Relaxed surfaces of BaRu2Si2 (Fddd)

Miller indices refer to the conventional cell with roughly a = 6.3 Å, b = 10.3 Å, c = 12.3 Å. A slab's termination, or an adsorbate's site, needn't be the most stable one. Unless it was free, the lattice is the bulk crystal's, which may come from another functional.

A (111) slab (4 Ba, 8 Ru and 8 Si atoms), relaxed in RPBE:
20
Lattice="6.1832 0 0 -1.7302 6.729 0 0 0 24.65" pbc="T T F"
Ba 4.742 1.444 7.911
Si 3.117 4.467 8.421
Ru 1.497 2.833 8.666
Si 1.802 0.701 9.519
Ru 4.691 5.612 9.724
Ru 1.569 5.635 9.786
Si -0.011 3.827 10.13
Ru 0.181 1.655 11.071
Si 3.134 6.552 11.298
Ba 3.263 3.026 11.679
Ba 0.198 5.852 12.971
Si 0.326 2.326 13.352
Ru 5.01 0.494 13.579
Si 3.471 5.051 14.52
Ru 1.892 3.243 14.864
Ru 4.953 3.266 14.926
Si 3.388 1.448 15.131
Ru 1.964 6.045 15.984
Si 0.343 4.411 16.229
Ba 0.448 0.705 16.739

A (111) slab with H added as an adsorbate (4 Ba, 1 H, 8 Ru and 8 Si atoms), relaxed in RPBE with the first 10 atoms held:
21
Lattice="6.1832 0 0 -1.7302 6.729 0 0 0 24.65" pbc="T T F"
Ba 4.742 1.444 6.661
Si 3.117 4.467 7.171
Ru 1.497 2.833 7.416
Si 1.802 0.701 8.269
Ru 1.569 5.635 8.536
Ru 4.691 5.612 8.474
Si -0.011 3.827 8.88
Ru 0.181 1.655 9.821
Si 3.134 6.552 10.048
Ba 3.263 3.026 10.429
Ba 0.184 5.86 11.684
Si 0.348 2.313 12.1
Ru 5.012 0.491 12.342
Si 3.49 5.065 13.307
Ru 1.9 3.269 13.606
Ru 4.971 3.273 13.649
Si 3.396 1.464 13.876
Ru 1.936 6.085 14.787
Si 0.342 4.435 14.935
Ba 0.48 0.752 15.559
H 3.752 0.237 16.213

A (111) slab with N added as an adsorbate (4 Ba, 1 N, 8 Ru and 8 Si atoms), relaxed in RPBE with the first 10 atoms held:
21
Lattice="6.1832 0 0 -1.7302 6.729 0 0 0 24.65" pbc="T T F"
Ba 4.742 1.444 6.661
Si 3.117 4.467 7.171
Ru 1.497 2.833 7.416
Si 1.802 0.701 8.269
Ru 1.569 5.635 8.536
Ru 4.691 5.612 8.474
Si -0.011 3.827 8.88
Ru 0.181 1.655 9.821
Si 3.134 6.552 10.048
Ba 3.263 3.026 10.429
Ba 0.173 5.793 11.709
Si 0.335 2.28 12.116
Ru 5.007 0.453 12.329
Si 3.454 5.053 13.383
Ru 4.9 3.207 13.617
Ru 1.843 3.251 13.66
Si 3.339 1.431 13.794
Ru 1.836 6.086 14.757
Si 0.152 4.29 15.009
Ba 0.38 0.661 15.653
N 0.578 5.524 16.139

A (111) slab with N added as an adsorbate (4 Ba, 1 N, 8 Ru and 8 Si atoms), relaxed in RPBE with the first 10 atoms held:
21
Lattice="6.1832 0 0 -1.7302 6.729 0 0 0 24.65" pbc="T T F"
Ba 4.742 1.444 6.661
Si 3.117 4.467 7.171
Ru 1.497 2.833 7.416
Si 1.802 0.701 8.269
Ru 1.569 5.635 8.536
Ru 4.691 5.612 8.474
Si -0.011 3.827 8.88
Ru 0.181 1.655 9.821
Si 3.134 6.552 10.048
Ba 3.263 3.026 10.429
Ba 0.173 5.878 11.642
Si 0.348 2.363 12.081
Ru 5.015 0.507 12.348
Si 3.493 5.064 13.233
Ru 1.874 3.339 13.615
Ru 4.987 3.3 13.617
Si 3.385 1.535 13.747
Ru 2.007 6.122 14.825
Si 0.297 4.424 15.003
Ba 0.595 0.87 15.704
N 2.648 6.529 16.34
